Relaxed structures: P-3m1 Nd2O2S(0001) on P63/mmc WS2(0001)

7 cells of Nd2O2S(0001) on 12 of WS2(0001), with [5-4-10] along [1-100]; the film is strained by +4.8% and +4.8% in the plane and −4.5% along its normal. The learned potential PET-MAD placed the film on the substrate, for up to three pairs of terminations. DFT then relaxed up to 6 Å on each side of the interface, with the rest of the substrate held and the rest of the film rigid, and the same atoms of each slab alone.

The strained slab of P-3m1 Nd2O2S(0001) alone (42 Nd, 42 O and 21 S atoms), relaxed in r2SCAN+rVV10:
105
Lattice="0 10.9722 0 -9.5022 -5.4861 0 0 0 32" pbc="T T F"
O -8.292 -1.147 7.092
O -4.22 -0.363 7.092
O -0.148 0.421 7.092
O -6.935 2.772 7.092
O -2.862 3.556 7.092
O -5.577 6.691 7.092
O -1.505 7.474 7.092
Nd -6.03 -1.93 7.622
Nd -8.745 1.205 7.622
Nd -4.672 1.989 7.622
Nd -0.6 2.773 7.622
Nd -7.387 5.124 7.622
Nd -3.315 5.908 7.622
Nd -1.957 9.826 7.622
S -7.84 -3.498 9.477
S -6.482 0.421 9.477
S -2.41 1.205 9.477
S -9.197 3.556 9.477
S -5.125 4.34 9.477
S -1.052 5.123 9.477
S -3.767 8.258 9.477
Nd -8.292 -1.147 11.31
Nd -4.22 -0.363 11.31
Nd -0.147 0.421 11.31
Nd -6.935 2.772 11.31
Nd -2.862 3.556 11.31
Nd -5.577 6.691 11.31
Nd -1.505 7.474 11.31
O -6.03 -1.93 11.884
O -8.745 1.205 11.884
O -4.672 1.989 11.884
O -0.6 2.772 11.884
O -7.387 5.124 11.884
O -3.315 5.907 11.884
O -1.957 9.826 11.884
O -8.291 -1.146 13.613
O -4.219 -0.363 13.613
O -0.146 0.421 13.613
O -6.934 2.772 13.613
O -2.861 3.556 13.613
O -5.576 6.691 13.613
O -1.504 7.475 13.613
Nd -6.029 -1.931 14.178
Nd -8.744 1.204 14.178
Nd -4.672 1.988 14.178
Nd -0.599 2.771 14.178
Nd -7.386 5.123 14.178
Nd -3.314 5.906 14.178
Nd -1.957 9.825 14.178
S -7.839 -3.499 16
S -6.481 0.42 16
S -2.409 1.203 16
S -9.196 3.555 16
S -5.124 4.338 16
S -1.052 5.122 16
S -3.767 8.257 16
Nd -8.292 -1.147 17.821
Nd -4.22 -0.363 17.821
Nd -0.147 0.421 17.821
Nd -6.935 2.772 17.821
Nd -2.862 3.556 17.821
Nd -5.577 6.691 17.821
Nd -1.505 7.474 17.821
O -6.03 -1.93 18.387
O -8.745 1.205 18.387
O -4.672 1.989 18.387
O -0.6 2.772 18.387
O -7.387 5.124 18.387
O -3.315 5.907 18.387
O -1.957 9.826 18.387
O -8.291 -1.146 20.115
O -4.219 -0.363 20.115
O -0.146 0.421 20.115
O -6.934 2.772 20.115
O -2.861 3.556 20.115
O -5.576 6.691 20.115
O -1.504 7.475 20.115
Nd -6.022 -1.926 20.738
Nd -8.737 1.209 20.738
Nd -4.664 1.993 20.738
Nd -0.592 2.776 20.738
Nd -7.379 5.128 20.738
Nd -3.307 5.911 20.738
Nd -1.949 9.83 20.738
S -7.836 -3.493 22.658
S -6.478 0.426 22.658
S -2.406 1.209 22.658
S -9.193 3.56 22.658
S -5.121 4.344 22.658
S -1.048 5.128 22.658
S -3.763 8.263 22.658
Nd -8.283 -1.141 24.587
Nd -4.211 -0.358 24.587
Nd -0.139 0.426 24.587
Nd -6.926 2.777 24.587
Nd -2.853 3.561 24.587
Nd -5.568 6.696 24.587
Nd -1.496 7.48 24.587
O -6.022 -1.927 25.117
O -8.736 1.208 25.117
O -4.664 1.992 25.117
O -0.592 2.776 25.117
O -7.379 5.127 25.117
O -3.307 5.911 25.117
O -1.949 9.829 25.117
